Relaxed structures: WTe2 on Mo0.25W0.75S2

In the stack, the two sheets are strained by up to about 3% to share a cell.

The stack (Mo4S32Te26W25), relaxed in r2SCAN+rVV10:
87
Lattice="12.734 0 0 -6.367 11.028 0 0 0 24.3804" pbc="T T F"
S 0 1.84 7.003
S 3.183 1.838 7.005
S 6.367 1.84 7.004
S 9.551 1.838 7.005
S -1.59 4.594 7.002
S 1.59 4.594 7.002
S 4.777 4.594 7.003
S 7.957 4.594 7.003
S -3.184 7.354 7.003
S 0 7.352 7.003
S 3.184 7.354 7.002
S 6.367 7.352 7.005
S -4.773 10.108 7.003
S -1.594 10.108 7.003
S 1.594 10.108 7.003
S 4.773 10.108 7.003
Mo 0 0 8.562
Mo 6.366 0 8.562
W -1.585 2.759 8.561
W 1.587 2.761 8.561
W 4.781 2.761 8.562
W 7.953 2.76 8.562
Mo -3.183 5.513 8.561
W 0 5.507 8.558
Mo 3.184 5.515 8.56
W 6.368 5.508 8.562
W -4.77 8.274 8.562
W -1.598 8.274 8.56
W 1.597 8.275 8.559
W 4.77 8.275 8.562
W -3.184 11.022 8.562
W 3.183 11.021 8.562
S 0.002 1.841 10.12
S 3.185 1.84 10.119
S 6.366 1.841 10.125
S 9.551 1.837 10.12
S -1.587 4.592 10.116
S 1.591 4.596 10.115
S 4.778 4.596 10.122
S 7.958 4.592 10.123
S -3.183 7.351 10.119
S -0.002 7.351 10.112
S 3.181 7.357 10.118
S 6.367 7.352 10.119
S -4.773 10.107 10.123
S -1.596 10.107 10.121
S 1.591 10.108 10.121
S 4.772 10.108 10.122
Te 2.269 0.735 13.777
Te 11.572 1.584 13.778
Te 8.145 2.433 13.775
Te 4.719 3.278 13.776
Te 1.288 4.126 13.781
Te -2.142 4.979 13.78
Te 7.166 5.825 13.776
Te 3.74 6.671 13.779
Te 0.312 7.523 13.782
Te -3.118 8.373 13.778
Te 6.188 9.218 13.776
Te 2.761 10.067 13.777
Te -0.667 10.917 13.777
W 0.31 0.17 15.581
W 9.615 1.019 15.582
W 6.187 1.867 15.581
W 2.76 2.713 15.582
W -0.671 3.563 15.582
W 8.635 4.412 15.582
W 5.208 5.259 15.582
W 1.779 6.107 15.582
W -1.649 6.957 15.582
W 7.656 7.805 15.581
W 4.228 8.653 15.581
W 0.801 9.502 15.582
W -2.628 10.35 15.582
Te 2.269 0.735 17.384
Te 11.575 1.584 17.384
Te 8.146 2.432 17.384
Te 4.718 3.28 17.384
Te 1.29 4.129 17.384
Te -2.139 4.977 17.384
Te 7.167 5.825 17.384
Te 3.738 6.674 17.384
Te 0.31 7.522 17.384
Te -3.118 8.37 17.384
Te 6.187 9.219 17.384
Te 2.759 10.067 17.384
Te -0.67 10.915 17.384
